Relaxed structures: amorphous Ni55P22B18Co5

A learned potential made each cell by melting and quenching, and DFT then relaxed it at 0 K.

A cell of the glass, with its volume free (B18Co5Ni54P21), relaxed in r2SCAN:
98
Lattice="10.0279 0 0 0 10.0279 0 0 0 10.0279" pbc="T T T"
P 1.314 0.323 0.261
Ni 9.327 1.277 0.28
P 6.208 6.499 0.281
Co 6.862 8.527 0.26
B 5.007 9.267 0.333
B 2.602 4.721 0.425
B 6.551 0.523 0.674
Ni 0.618 5.691 0.821
Co 3.719 3.061 0.91
Ni 2.808 6.849 0.901
Ni 3.524 0.645 0.953
B 5.295 1.739 1.02
B 8.145 9.796 1.106
Ni 1.169 3.191 1.218
Ni 4.83 5.16 1.215
P 0.67 7.914 1.374
B 5.531 3.334 1.773
Ni 7.394 4.303 1.753
P 3.848 8.573 1.795
P 9.009 2.782 1.893
P 8.654 6.07 1.959
Co 8.521 8.153 2.276
P 2.431 1.9 2.417
Ni 6.88 1.932 2.351
Ni 1.872 9.62 2.388
Ni 2.671 4.868 2.452
Ni 6.471 6.567 2.497
Ni 8.981 0.687 2.695
Ni 6.571 9.613 2.738
Ni 9.723 4.564 2.971
Ni 4.492 2.004 3.062
B 0.172 8.85 3.125
P 4.517 5.871 3.266
Ni 2.615 7.114 3.453
Ni 0.647 2.399 3.702
Ni 5.733 4.07 3.672
Ni 4.872 8.064 3.737
B 0.611 0.317 3.948
Ni 9.955 6.927 3.903
B 7.509 0.978 4.125
P 1.337 5.269 4.112
P 7.147 7.787 4.143
P 4.747 0.174 4.186
Ni 8.245 2.974 4.234
Ni 2.647 0.986 4.451
B 9.198 1.195 4.649
Ni 8.865 9.154 4.681
P 4.163 3.042 5.009
Ni 3.343 5.076 5.004
Ni 1.263 8.729 4.966
Co 5.94 6.093 5.116
Ni 6.152 2.074 5.227
Ni 6.514 9.642 5.266
Ni 9.186 5.113 5.43
P 3.201 7.888 5.41
P 7.073 4.284 5.693
B 9.788 7.62 5.84
Ni 0.612 0.919 5.949
P 9.889 3.079 5.861
Ni 2.223 3.028 6.013
Ni 1.457 6.424 5.988
Ni 7.597 7.522 6.272
Ni 4.155 9.67 6.321
Ni 8.33 1.432 6.494
P 2.513 1.007 6.911
Ni 4.797 4.462 6.912
B 2.694 4.951 6.995
P 6.076 0.606 7.144
Ni 4.356 2.056 7.091
Ni 3.734 6.716 7.123
Ni 9.276 9.183 7.146
P 5.894 6.405 7.311
Ni 0.808 4.315 7.422
Ni 9.435 6.64 7.518
Ni 6.618 2.807 7.567
Ni 8.439 4.289 7.615
B 0.978 0.094 7.848
Ni 1.358 8.128 7.856
B 9.505 0.947 8.136
P 7.809 8.117 8.379
Ni 5.237 8.407 8.397
B 8.437 2.381 8.517
Ni 2.951 3.701 8.538
Ni 7.622 0.392 8.778
Ni 1.183 1.999 8.794
Ni 2.006 5.914 8.775
Ni 2.854 9.907 8.751
Ni 6.383 4.892 8.922
B 9.91 5.308 8.898
P 4.963 3.161 9.038
P 3.232 7.759 9.003
Co 5.238 0.859 9.202
B 0.354 7.047 9.271
B 1.162 4.069 9.436
Ni 9.598 8.889 9.722
Ni 9.195 3.718 9.845
Ni 8.417 6.401 9.779
Ni 6.991 2.563 9.998

A cell of the glass, with its volume free (B18Co5Ni56P23), relaxed in r2SCAN:
102
Lattice="10.1511 0 0 0 10.1511 0 0 0 10.1511" pbc="T T T"
Ni 2.739 9.371 0.039
P 4.385 3.294 0.053
Ni 5.823 1.514 0.334
P 0.119 3.632 0.36
Ni 0.329 9.3 0.539
Ni 8.2 2.147 0.768
Ni 3.313 1.483 0.956
B 6.517 8.863 1.076
Ni 0.707 1.554 1.227
B 8.992 0.444 1.283
Ni 6.149 3.893 1.333
P 5.109 7.269 1.284
Ni 3.138 6.146 1.419
Ni 10.054 6.846 1.49
P 1.867 7.906 1.629
Ni 8.486 8.66 1.717
Ni 4.701 9.499 1.745
B 9.597 4.938 1.75
Ni 7.691 5.891 1.762
Ni 6.964 0.357 2.158
Ni 3.742 3.657 2.206
P 8.112 3.701 2.288
Ni 2.193 9.925 2.585
B 10.111 10.035 2.559
Ni 0.666 3.534 2.708
P 2.38 2.019 2.828
Ni 5.15 5.707 2.854
Ni 8.957 1.553 3.039
Ni 6.442 7.955 2.959
P 2.324 5.128 3.178
Ni 4.779 1.573 3.298
P 8.65 7.204 3.284
Ni 3.592 7.809 3.395
Co 0.525 8.22 3.366
B 5.659 9.898 3.544
P 5.614 3.647 3.561
Ni 0.187 5.736 3.708
B 3.958 9.767 3.878
P 6.939 1.253 4.198
B 0.138 2.313 4.206
Ni 8.273 9.346 4.279
Ni 7.713 3.341 4.367
B 5.476 6.828 4.384
Ni 0.466 0.213 4.495
B 2.265 9.105 4.463
Ni 2.211 3.42 4.609
Ni 2.799 0.99 4.887
P 1.662 7.034 4.936
Ni 3.521 5.74 4.967
Ni 5.364 8.699 5.048
P 8.492 5.252 5.137
Ni 6.108 5.05 5.234
Ni 7.475 7.152 5.169
Ni 10.108 3.814 5.442
Ni 8.704 1.481 5.626
Ni 4.484 3.193 5.629
B 0.83 1.841 5.658
B 6.761 0.066 5.772
B 1.735 9.608 6.014
Co 9.98 6.567 6.106
P 9.263 8.731 6.111
Ni 3.21 8.092 6.168
P 5.237 6.914 6.382
P 4.18 1.273 6.581
P 2.63 4.308 6.561
Ni 6.351 1.836 6.848
Ni 7.95 3.865 6.766
B 5.947 3.854 6.903
Ni 0.254 0.341 7.02
Ni 2.051 2.301 7.157
Ni 5.305 9.7 7.243
P 9.762 2.444 7.318
Ni 4.482 5.104 7.437
Co 7.902 9.962 7.45
Ni 2.227 6.201 7.572
Ni 0.929 8.295 7.574
B 8.929 5.483 7.654
Ni 6.837 5.922 7.717
Ni 2.701 10.082 7.667
Ni 0.631 4.357 7.826
Co 8.756 7.58 7.993
B 0.276 6.361 8.089
P 6.677 8.24 8.121
P 3.152 8.09 8.439
Ni 4.04 1.649 8.746
Co 6.118 3.483 8.818
B 9.599 9.248 8.768
P 7.317 1.604 8.86
Ni 8.699 3.494 8.983
Ni 9.627 1.036 9.213
P 1.746 1.06 9.359
P 2.85 5.311 9.506
Ni 5.056 8.524 9.589
Ni 2.144 3.25 9.675
Ni 9.333 5.741 9.715
Ni 1.468 7.128 9.717
P 7.199 5.061 9.821
Ni 7.714 9.808 9.925
Ni 5.018 5.587 9.977
Ni 7.18 7.313 10.015
B 9.281 7.821 9.994
B 4.48 0.189 10.073

A cell of the glass, with its volume free (B18Co5Ni54P21), relaxed in r2SCAN:
98
Lattice="9.9995 0 0 0 9.9995 0 0 0 9.9995" pbc="T T T"
B 4.807 4.996 0.122
P 8.22 3.657 0.345
Ni 7.093 1.841 0.488
P 4.837 9.518 0.464
P 8.469 9.973 0.465
Ni 5.605 7.011 0.557
Ni 1.508 1.335 0.68
Ni 2.218 3.756 0.678
Ni 0.514 8.921 0.741
P 3.623 1.881 0.848
P 9.347 6.683 0.959
B 2.222 7.69 1.171
Ni 5.165 3.478 1.445
Ni 3.293 5.951 1.379
Co 6.742 9.119 1.448
Ni 9.876 4.59 1.582
Ni 7.277 5.101 1.643
B 7.394 7.283 1.562
Ni 9.203 1.803 1.708
B 5.128 5.413 1.841
Ni 3.89 8.332 1.988
Ni 5.307 1.045 2.121
B 0.868 0.355 2.333
B 7.365 0.893 2.255
B 1.893 8.88 2.374
Ni 1.014 6.803 2.472
Ni 2.893 0.756 2.689
P 1.916 4.79 2.676
Ni 1.259 2.677 2.757
Ni 8.839 9.563 2.798
Ni 7.077 2.768 3.032
Ni 5.975 6.76 2.999
B 5.999 4.553 3.146
Ni 8.605 6.756 3.073
B 7.269 8.351 3.241
Co 4.032 4.65 3.469
B 0.095 1.167 3.7
B 8.317 1.31 3.76
P 3.288 2.635 3.806
Ni 5.4 9.139 3.784
P 7.999 4.749 3.879
P 3.228 8.748 4.05
Ni 9.318 3.045 4.249
Ni 1.101 9.393 4.223
P 5.875 1.283 4.347
P 0.328 7.238 4.564
Ni 1.998 5.68 4.752
Ni 4.276 6.97 4.921
Ni 7.467 9.727 4.918
Ni 3.829 0.7 5.009
Ni 1.604 2.078 5.122
Ni 6.094 5.264 5.065
P 6.454 7.615 5.067
B 3.979 4.976 5.396
Ni 8.355 6.517 5.439
Co 4.824 2.995 5.457
B 0.27 0.613 5.593
Ni 7.45 2.169 5.559
P 0.691 4.055 5.596
Ni 2.188 7.857 6.024
Ni 9.615 8.774 6.08
B 3.091 6.019 6.555
Ni 8.876 4.432 6.727
P 3.826 9.31 6.741
Ni 1.841 0.281 6.837
P 8.349 0.485 6.822
Ni 9.939 2.119 6.848
P 6.748 3.884 6.814
Ni 2.562 3.998 6.757
Ni 5.879 0.723 6.851
P 3.468 2.027 6.85
Ni 7.325 8.409 7.044
Ni 4.864 4.834 7.209
Ni 0.989 5.829 7.214
P 9.045 6.924 7.522
Ni 4.365 7.273 7.482
Ni 7.083 5.972 7.644
B 5.413 8.968 7.738
Ni 7.823 2.285 8.042
B 2.397 7.089 7.968
Ni 0.79 8.166 8.197
Ni 1.952 2.183 8.39
B 6.116 7.611 8.558
Ni 9.625 0.453 8.689
Co 3.967 0.568 8.653
P 5.798 1.949 8.752
P 1.298 4.297 8.778
Ni 3.251 5.495 8.84
B 5.411 5.989 8.806
P 1.779 9.935 9.046
Co 6.406 4.087 9.143
Ni 9.219 5.296 9.118
Ni 6.593 9.833 9.083
Ni 4.08 3.188 9.154
Ni 9.92 2.826 9.478
Ni 7.98 7.69 9.526
Ni 3.132 8.213 9.532
Ni 1.312 6.449 9.904

A cell of the glass, with its volume free (B18Co5Ni56P23), relaxed in r2SCAN:
102
Lattice="10.1492 0 0 0 10.1492 0 0 0 10.1492" pbc="T T T"
P 9.358 2.205 0.128
Ni 1.824 8.627 0.138
B 0.103 7.589 0.227
Ni 6.703 6.101 0.418
Ni 8.427 0.142 0.601
Ni 9.935 4.688 0.594
B 2.356 1.435 0.709
P 1.887 4.472 0.851
Ni 3.887 10.141 0.968
Ni 0.706 0.371 1.109
Ni 3.587 3.029 1.079
P 7.013 8.376 1.085
P 7.023 1.644 1.478
Ni 1.167 6.541 1.475
Co 6.111 3.705 1.559
Ni 3.389 7.594 1.619
Ni 8.854 6.961 1.711
Ni 0.928 2.752 1.938
Co 8.543 3.109 1.936
B 2.21 9.254 2.029
P 7.683 5.115 2.149
Ni 5.442 8.393 2.603
Ni 2.64 1.036 2.674
Ni 2.867 5.241 2.651
P 9.504 9.885 2.763
P 4.495 3.695 2.986
Ni 7.298 10.103 3.045
P 4.681 0.331 3.123
Ni 10.105 4.901 3.099
Ni 5.535 5.72 3.095
B 1.978 7.513 3.088
B 0.207 6.968 3.196
Ni 6.042 2.055 3.411
B 3.85 6.913 3.419
B 9.082 8.146 3.394
B 8.148 1.848 3.533
B 9.627 2.82 3.529
Co 3.232 8.937 3.794
P 1.308 2.104 4.002
Ni 8.074 6.399 3.959
Ni 7.738 3.826 4.181
P 6.831 8.133 4.229
Ni 0.71 8.66 4.355
Ni 9.676 1.003 4.631
P 1.635 4.947 4.572
Ni 3.824 4.854 4.748
Ni 4.063 1.962 4.78
Ni 4.944 7.316 5.027
Ni 2.477 7.005 5.153
Ni 5.226 9.793 5.209
Ni 2.06 0.505 5.322
Ni 0.085 6.393 5.286
Ni 8.556 9.066 5.306
Ni 7.312 1.24 5.359
Ni 9.988 3.829 5.382
P 5.918 2.923 5.46
Ni 2.118 3.099 5.708
Ni 6.097 5.042 5.696
P 8.351 5.317 5.878
B 3.66 8.686 5.858
Ni 7.161 7.228 6.23
B 1.87 8.724 6.185
B 0.346 9.996 6.227
B 10.141 8.286 6.414
P 4.268 5.932 6.622
Ni 7.945 3.234 6.67
B 3.251 1.794 6.811
P 6.949 9.774 6.805
P 9.246 1.459 6.863
Ni 2.041 5.203 6.927
Ni 4.299 3.659 6.989
B 1.092 7.087 7.031
Ni 5.407 1.425 7.198
Ni 3.338 10.001 7.286
Ni 5.277 8.453 7.396
Co 1.262 1.426 7.517
P 0.508 3.553 7.492
Ni 9.213 6.862 7.543
Ni 2.993 7.468 7.605
Ni 8.979 9.54 7.769
B 2.459 3.134 7.853
Ni 7.321 5.243 7.89
Ni 1.144 9.178 8.046
P 6.345 3.179 8.253
P 6.845 7.289 8.53
Ni 7.854 1.581 8.6
P 9.42 5.005 8.716
Ni 4.982 6.037 8.698
Ni 3.312 1.596 9.025
Ni 1.087 6.438 9.011
Ni 6.76 9.603 9.024
P 4.658 10.041 9.071
Ni 3.076 4.553 9.191
B 1.47 0.541 9.352
Co 1.249 2.687 9.637
P 3.187 6.849 9.743
Ni 8.538 8.046 9.684
B 10.103 9.326 9.716
Ni 7.839 3.853 9.818
Ni 5.663 1.774 9.937
P 5.162 4.178 9.902
Ni 5.089 8.123 10.076

A cell of the glass, with its volume free (B18Co5Ni54P21), relaxed in r2SCAN:
98
Lattice="10.0172 0 0 0 10.0172 0 0 0 10.0172" pbc="T T T"
Ni 6.707 2.681 0.349
P 4.311 5.126 0.251
Co 2.747 6.75 0.327
Ni 4.064 2.852 0.543
Ni 9.426 0.659 0.558
Ni 0.423 2.811 0.613
B 0.088 4.78 0.72
P 1.577 0.731 0.751
P 6.971 7.087 0.973
Ni 3.028 9.136 1.06
Ni 5.38 8.409 1.428
Ni 8.358 8.731 1.398
Ni 5.289 0.903 1.499
Ni 8.714 6.009 1.607
P 7.45 0.896 1.723
B 1.349 4.224 1.856
P 7.231 4.285 1.854
P 1.586 7.688 1.93
Ni 3.313 4.523 2.17
Ni 5.547 5.791 2.164
Ni 2.976 1.013 2.544
Ni 9.504 4.048 2.587
B 4.253 9.531 2.606
Ni 0.852 9.781 2.598
P 4.444 2.606 2.786
Co 3.493 7.304 2.806
Ni 9.123 1.616 2.955
Ni 6.678 2.485 3.028
Ni 1.492 2.798 3.203
Ni 9.906 7.598 3.228
Ni 7.066 7.679 3.246
P 8.812 9.479 3.418
B 5.197 8.441 3.546
Ni 1.565 5.474 3.631
B 3.709 5.624 3.709
Co 7.503 4.713 3.997
P 9.373 5.724 3.992
Ni 5.304 0.682 4.084
B 1.925 0.632 4.205
Ni 4.958 4.187 4.177
Co 3.378 9.262 4.38
Ni 5.024 6.755 4.629
P 8.517 2.909 4.725
Ni 3.278 2.127 4.787
P 2.419 7.361 4.82
Ni 7.795 0.796 4.949
Ni 0.37 1.52 5.084
P 1.691 3.763 5.146
P 7.128 6.556 5.139
Ni 0.898 9.088 5.052
Ni 8.531 8.398 5.244
Ni 6.056 8.737 5.488
Ni 6.447 2.762 5.63
Ni 3.146 5.473 5.737
Ni 0.41 6.635 5.671
B 4.452 0.033 5.883
B 6.112 0.801 6.083
B 0.036 3.365 6.072
B 9.399 0.035 6.184
P 4.429 3.717 6.265
Ni 8.604 4.921 6.335
Ni 2.445 0.289 6.365
Ni 5.942 5.279 6.516
Ni 3.764 8.089 6.562
B 7.608 9.72 6.655
B 0.547 1.076 7.001
Ni 4.357 1.71 7.049
B 5.526 7.236 6.974
B 0.446 4.671 7.217
Ni 7.568 7.16 7.153
Ni 2.506 3.719 7.351
Ni 9.766 8.329 7.483
B 2.094 1.677 7.644
B 9.619 6.26 7.587
P 1.881 8.556 7.653
Ni 5.655 9.621 7.706
Ni 1.757 6.207 7.755
Ni 6.768 1.926 7.923
P 7.103 4.105 7.942
Co 8.87 0.565 8.048
Ni 0.363 2.764 8.038
B 7.65 8.879 8.242
Ni 4.255 6.285 8.262
Ni 4.987 3.785 8.462
Ni 3.148 0.087 8.769
Ni 9.033 4.648 8.937
Ni 6.187 7.684 9.065
P 5.071 1.348 9.262
P 8.614 2.343 9.309
P 2.268 2.353 9.4
Ni 8.675 7.162 9.371
P 4.15 8.213 9.448
B 8.989 9.143 9.4
P 0.669 6.306 9.655
Ni 7.018 0.128 9.753
Ni 0.877 8.623 9.816
Ni 6.559 5.194 9.902
Ni 2.104 4.467 9.973

A cell of the glass, with its volume free (B18Co5Ni56P23), relaxed in r2SCAN:
102
Lattice="10.2425 0 0 0 10.2425 0 0 0 10.2425" pbc="T T T"
Ni 2.632 5.084 0.01
P 0.141 9.997 0.079
Ni 3.777 9.175 0.387
Ni 8.128 10.089 0.443
Ni 9.523 1.936 0.535
B 7.821 3.071 0.468
Ni 6.33 8.482 0.684
Co 0.673 6.439 0.798
Ni 1.775 2.11 1.148
Ni 9.21 4.5 1.165
Ni 4.153 1.253 1.277
P 6.23 6.322 1.321
P 1.135 4.369 1.439
Ni 8.357 7.094 1.371
Ni 6.669 1.606 1.492
B 3.406 3.294 1.468
Co 4.663 4.882 1.588
B 5.214 2.982 1.916
Ni 6.935 4.173 1.993
B 8.42 2.721 2.079
Ni 9.982 9.331 2.078
Ni 4.691 7.457 2.281
P 7.758 9.091 2.434
P 3.723 9.374 2.541
P 0.87 7.6 2.603
P 0.931 0.787 2.808
Ni 8.613 0.973 2.967
B 5.213 1.624 3.011
Ni 0.102 2.863 2.962
B 3.531 4.293 3.035
P 8.382 5.53 2.962
B 1.841 3.956 3.227
B 3.899 6.024 3.234
Ni 5.775 9.89 3.191
Ni 2.903 2.202 3.337
Ni 0.352 5.528 3.28
Ni 9.076 7.584 3.619
Ni 2.697 7.717 3.667
Ni 5.318 3.511 3.897
Ni 8.054 3.259 4.023
Ni 2.497 10.111 4.196
Co 2.666 5.322 4.516
Ni 7.8 9.466 4.616
Ni 10.2 10.208 4.683
P 5.061 1.328 4.887
B 1.403 1.358 4.998
Ni 1.329 3.345 5.077
Ni 8.755 5.453 5.13
P 8.401 1.304 5.165
B 9.595 3.388 5.231
Ni 4.329 7.305 5.249
Ni 0.78 7.872 5.208
P 6.615 4.6 5.345
P 5.882 8.816 5.353
P 0.74 5.597 5.504
B 2.679 8.59 5.626
Ni 3.198 1.811 5.807
P 8.82 7.726 5.77
Ni 6.649 6.69 5.884
P 3.377 3.971 6.039
Ni 6.593 0.724 6.331
Ni 5.378 3.042 6.344
Ni 4.219 9.85 6.328
Ni 10.183 1.79 6.395
Ni 7.922 3.067 6.553
Ni 2.39 6.687 6.62
Ni 1.748 10.22 6.581
Ni 10.037 4.345 7.033
Co 7.367 8.696 7.035
B 1.5 8.367 7.143
Ni 9.883 9.107 7.108
P 4.607 6.859 7.403
Ni 1.932 3.015 7.551
Ni 8.502 6.421 7.585
Ni 6.166 5.013 7.732
Co 3.676 4.983 7.921
B 6.487 7.135 7.895
P 3.036 0.973 8.024
B 6.529 3.005 8.08
P 1.592 5.13 8.163
Ni 5.185 1.381 8.339
P 8.299 10.035 8.348
P 9.575 2.455 8.381
B 4.889 3.472 8.391
Ni 0.859 7.105 8.58
Ni 5.292 8.818 8.565
Ni 8.236 4.099 8.977
Ni 1.868 9.298 8.999
Ni 1.059 1.322 9.098
Ni 7.579 1.696 9.111
B 7.188 8.365 9.068
Ni 9.182 8.268 9.481
Ni 3.399 2.726 9.591
Ni 0.538 3.872 9.571
P 9.312 5.982 9.6
Ni 7.138 6.401 9.616
B 4.485 4.63 9.713
Ni 4.528 6.676 9.8
B 2.766 0.691 10.11
Ni 5.927 3.347 10.108
P 5.706 0.243 10.151
P 2.448 7.436 10.163
